Relaxed crystal structures

Ca2Ir2In (C2/c), relaxed in r2SCAN:
{"group": "C2/c", "cell": {"a": 10.205, "b": 5.668, "c": 7.989, "beta": 104.09}, "sites": [["Ca", "8f", 0.3527, 0.1458, 0.3543], ["Ir", "8f", 0.144, 0.1549, 0.0104], ["In", "4e", 0, 0.1177, 0.25]]}

Na2Pt2In (C2/c), relaxed in r2SCAN:
{"group": "C2/c", "cell": {"a": 9.964, "b": 5.72, "c": 7.973, "beta": 102.88}, "sites": [["Na", "8f", 0.3522, 0.1368, 0.3558], ["Pt", "8f", 0.1392, 0.1449, 0.0084], ["In", "4e", 0, 0.1094, 0.25]]}

Na2Pd2In (C2/c), no spin, relaxed in r2SCAN:
{"group": "C2/c", "cell": {"a": 9.83, "b": 5.727, "c": 8.096, "beta": 103.65}, "sites": [["Na", "8f", 0.353, 0.134, 0.3542], ["Pd", "8f", 0.1356, 0.1358, 0.0079], ["In", "4e", 0, 0.1218, 0.25]]}

Ca3Rh4CdIn2 (P-1), no spin, relaxed in r2SCAN:
{"group": "P-1", "cell": {"a": 10.311, "b": 5.538, "c": 7.724, "alpha": 88.88, "beta": 103.65, "gamma": 90.84}, "sites": [["Cd", "2i", 0.3507, 0.15, 0.3567], ["Ca", "2i", 0.8428, 0.6361, 0.3604], ["Ca", "2i", 0.6412, 0.1415, 0.1473], ["Ca", "2i", 0.1545, 0.6415, 0.1582], ["Rh", "2i", 0.144, 0.1424, 0.0241], ["Rh", "2i", 0.639, 0.658, -0.0024], ["Rh", "2i", 0.8486, 0.127, 0.4952], ["Rh", "2i", 0.3706, 0.6708, 0.4914], ["In", "2i", -0.014, 0.1203, 0.2475], ["In", "2i", 0.5071, 0.6256, 0.2514]]}

Na2Pd2In (C2/c), relaxed in r2SCAN:
{"group": "C2/c", "cell": {"a": 9.827, "b": 5.727, "c": 8.097, "beta": 103.65}, "sites": [["Na", "8f", 0.353, 0.1341, 0.3542], ["Pd", "8f", 0.1356, 0.1357, 0.0079], ["In", "4e", 0, 0.1218, 0.25]]}
